Relaxed structures: Re(0001) on ZrO2(001) (baddeleyite structure)

The metal film is strained to fit the substrate, and the learned potential PET-MAD placed it. DFT then relaxed the substrate's upper half and the film's two nearest planes, with the rest of the film rigid.

The substrate's slab alone (64 O and 32 Zr atoms), relaxed in r2SCAN+rVV10:
96
Lattice="10.2613 0 0 0 10.4647 0 0 0 29.2099" pbc="T T F"
O 1.502 1.522 5.5
O 6.633 1.522 5.5
O 1.502 6.755 5.5
O 6.633 6.755 5.5
O 3.831 4.196 5.853
O 8.961 4.196 5.853
O 3.831 9.428 5.853
O 8.961 9.428 5.853
Zr 0.28 0.241 6.418
Zr 5.411 0.241 6.418
Zr 0.28 5.473 6.418
Zr 5.411 5.473 6.418
Zr 2.656 2.785 6.655
Zr 7.787 2.785 6.655
Zr 2.656 8.018 6.655
Zr 7.787 8.018 6.655
O 4.166 1.551 7.164
O 9.296 1.551 7.164
O 4.166 6.784 7.164
O 9.296 6.784 7.164
O 1.073 3.913 7.59
O 6.204 3.913 7.59
O 1.073 9.145 7.59
O 6.204 9.145 7.59
O 1.43 1.223 8.071
O 6.561 1.223 8.071
O 1.43 6.456 8.071
O 6.561 6.456 8.071
O 3.413 3.55 8.598
O 8.543 3.55 8.598
O 3.413 8.783 8.598
O 8.543 8.783 8.598
Zr 5.085 2.394 9.004
Zr 10.216 2.394 9.004
Zr 5.085 7.626 9.004
Zr 10.216 7.626 9.004
Zr 2.214 4.996 9.369
Zr 7.345 4.996 9.369
Zr 2.214 10.229 9.369
Zr 7.345 10.229 9.369
O 3.872 0.945 9.763
O 9.002 0.945 9.763
O 3.872 6.177 9.763
O 9.002 6.177 9.763
O 0.624 3.881 10.402
O 5.754 3.881 10.402
O 0.624 9.114 10.402
O 5.754 9.114 10.402
O 1.077 1.329 10.714
O 6.207 1.329 10.714
O 1.077 6.562 10.714
O 6.207 6.562 10.714
O 3.002 4.274 11.239
O 8.132 4.274 11.239
O 3.002 9.506 11.239
O 8.132 9.506 11.239
Zr 4.639 0.237 11.675
Zr 9.77 0.237 11.675
Zr 4.639 5.469 11.675
Zr 9.77 5.469 11.675
Zr 1.778 2.849 12.033
Zr 6.908 2.849 12.033
Zr 1.778 8.081 12.033
Zr 6.908 8.081 12.033
O 3.437 1.673 12.448
O 8.568 1.673 12.448
O 3.437 6.906 12.448
O 8.568 6.905 12.448
O 0.306 4.016 12.957
O 5.436 4.016 12.957
O 0.306 9.249 12.957
O 5.436 9.249 12.957
O 0.647 1.33 13.477
O 5.777 1.33 13.477
O 0.647 6.562 13.477
O 5.777 6.562 13.477
O 2.706 3.705 13.861
O 7.837 3.705 13.861
O 2.706 8.937 13.861
O 7.837 8.937 13.861
Zr 4.199 2.454 14.391
Zr 9.33 2.454 14.391
Zr 4.199 7.686 14.391
Zr 9.33 7.686 14.391
Zr 1.453 5.005 14.625
Zr 6.584 5.005 14.625
Zr 1.453 10.237 14.625
Zr 6.584 10.237 14.625
O 3.021 1.054 15.202
O 8.152 1.054 15.202
O 3.021 6.287 15.202
O 8.152 6.287 15.202
O 0.226 3.724 15.535
O 5.357 3.724 15.535
O 0.226 8.956 15.535
O 5.357 8.956 15.535

The strained film alone (60 Re atoms), relaxed in r2SCAN+rVV10:
60
Lattice="10.2613 0 0 0 10.4647 0 0 0 29.2099" pbc="T T F"
Re 2.925 0.219 17.923
Re 0.189 0.917 17.923
Re 7.714 1.614 17.923
Re 4.978 2.312 17.923
Re 2.241 3.01 17.923
Re 9.766 3.707 17.923
Re 7.03 4.405 17.923
Re 4.294 5.102 17.923
Re 1.557 5.8 17.923
Re 9.082 6.498 17.923
Re 6.346 7.195 17.923
Re 3.609 7.893 17.923
Re 0.873 8.591 17.923
Re 8.398 9.288 17.923
Re 5.662 9.986 17.923
Re 8.859 0.436 19.949
Re 6.122 1.134 19.949
Re 3.386 1.831 19.949
Re 0.65 2.529 19.949
Re 8.175 3.227 19.949
Re 5.438 3.924 19.949
Re 2.702 4.622 19.949
Re 10.227 5.32 19.949
Re 7.491 6.017 19.949
Re 4.754 6.715 19.949
Re 2.018 7.413 19.949
Re 9.543 8.11 19.949
Re 6.807 8.808 19.949
Re 4.07 9.506 19.949
Re 1.334 10.203 19.949
Re 2.888 0.265 22.161
Re 0.151 0.963 22.161
Re 7.676 1.66 22.161
Re 4.94 2.358 22.161
Re 2.203 3.056 22.161
Re 9.729 3.753 22.161
Re 6.992 4.451 22.161
Re 4.256 5.149 22.161
Re 1.519 5.846 22.161
Re 9.044 6.544 22.161
Re 6.308 7.242 22.161
Re 3.572 7.939 22.161
Re 0.835 8.637 22.161
Re 8.36 9.335 22.161
Re 5.624 10.032 22.161
Re 8.816 0.498 24.386
Re 6.08 1.195 24.386
Re 3.344 1.893 24.386
Re 0.607 2.591 24.386
Re 8.132 3.288 24.386
Re 5.396 3.986 24.386
Re 2.66 4.684 24.386
Re 10.184 5.381 24.386
Re 7.448 6.079 24.386
Re 4.712 6.777 24.386
Re 1.975 7.474 24.386
Re 9.5 8.172 24.386
Re 6.764 8.87 24.386
Re 4.028 9.567 24.386
Re 1.291 10.265 24.386
